Relaxed crystal structures

VSi2N4 (P63/mmc), relaxed in r2SCAN+rVV10:
{"group": "P6_3/mmc", "cell": {"a": 2.867, "c": 19.446}, "sites": [["V", "2b", 0, 0, 0.25], ["N", "4f", "1/3", "2/3", 0.1903], ["Si", "4f", "1/3", "2/3", 0.1009], ["N", "4f", "2/3", "1/3", 0.0748]]}

VO(OH) (R3m), relaxed in r2SCAN+rVV10:
{"group": "R3m", "cell": {"a": 2.991, "c": 13.788}, "sites": [["V", "3a", 0, 0, 0], ["O", "3a", 0, 0, 0.4133], ["H", "3a", 0, 0, 0.4875], ["O", "3a", 0, 0, 0.5961]]}

CrVO2(OH)2 (Pm), relaxed in r2SCAN+rVV10:
{"group": "Pm", "cell": {"a": 5.18, "b": 2.976, "c": 4.832, "beta": 109.77}, "sites": [["V", "1a", 0, 0, 0], ["Cr", "1b", 0.503, 0.5, 0.0125], ["O", "1a", 0.414, 0, 0.2447], ["O", "1b", 0.9076, 0.5, 0.2432], ["H", "1a", 0.4864, 0, 0.4731], ["H", "1b", 0.9864, 0.5, 0.468], ["O", "1a", 0.5918, 0, 0.7959], ["O", "1b", 0.1031, 0.5, 0.7968]]}

CrVO2(OH)2 (C2/m), relaxed in r2SCAN+rVV10:
{"group": "C2/m", "cell": {"a": 9.276, "b": 2.954, "c": 5.257, "beta": 102.55}, "sites": [["V", "2a", 0, 0, 0], ["Cr", "2d", 0, 0.5, 0.5], ["O", "4i", 0.1159, 0, 0.7016], ["O", "4i", 0.3937, 0, 0.7852], ["H", "4i", 0.2293, 0, 0.7332]]}

AlVO2(OH)2 (C2/m), relaxed in r2SCAN+rVV10:
{"group": "C2/m", "cell": {"a": 9.173, "b": 2.919, "c": 5.179, "beta": 102.27}, "sites": [["V", "2a", 0, 0, 0], ["Al", "2d", 0, 0.5, 0.5], ["O", "4i", 0.1129, 0, 0.6876], ["O", "4i", 0.3972, 0, 0.7739], ["H", "4i", 0.2262, 0, 0.7212]]}

GaVO2(OH)2 (C2/m), relaxed in r2SCAN+rVV10:
{"group": "C2/m", "cell": {"a": 9.269, "b": 2.985, "c": 5.277, "beta": 102.72}, "sites": [["V", "2a", 0, 0, 0], ["Ga", "2d", 0, 0.5, 0.5], ["O", "4i", 0.1155, 0, 0.7014], ["O", "4i", 0.397, 0, 0.782], ["H", "4i", 0.2279, 0, 0.731]]}

V(OH)F (R3m), relaxed in r2SCAN+rVV10:
{"group": "R3m", "cell": {"a": 3.166, "c": 14.482}, "sites": [["V", "3a", 0, 0, 0], ["O", "3a", 0, 0, 0.4019], ["H", "3a", 0, 0, 0.469], ["F", "3a", 0, 0, 0.5898]]}

CrVO2(OH)2 (C2/m), relaxed in r2SCAN+U+rVV10:
{"group": "C2/m", "cell": {"a": 9.263, "b": 2.974, "c": 5.28, "beta": 102.83}, "sites": [["V", "2a", 0, 0, 0], ["Cr", "2d", 0, 0.5, 0.5], ["O", "4i", 0.1157, 0, 0.7013], ["O", "4i", 0.3942, 0, 0.7849], ["H", "4i", 0.2294, 0, 0.733]]}

CrVO2(OH)2 (P21/c), relaxed in r2SCAN+rVV10:
{"group": "P2_1/c", "cell": {"a": 5.731, "b": 4.368, "c": 5.671, "beta": 117.79}, "sites": [["V", "2a", 0, 0, 0], ["Cr", "2d", 0.5, 0, 0.5], ["O", "4e", 0.826, 0.2502, 0.1706], ["O", "4e", 0.3311, 0.2216, 0.6873], ["H", "4e", 0.2636, 0.0322, 0.7457]]}

CrVO2(OH)2 (Pmn21), relaxed in r2SCAN+rVV10:
{"group": "Pmn2_1", "cell": {"a": 3.023, "b": 9.815, "c": 4.481}, "sites": [["V", "2a", 0, 0.894, 0.05], ["Cr", "2a", 0, 0.3913, 0.46], ["O", "2a", 0, 0.5555, 0.7038], ["O", "2a", 0, 0.0467, 0.7921], ["O", "2a", 0, 0.6924, 0.2077], ["O", "2a", 0, 0.1985, 0.2991], ["H", "2a", 0, 0.6538, 0.4169], ["H", "2a", 0, 0.1709, 0.0892]]}
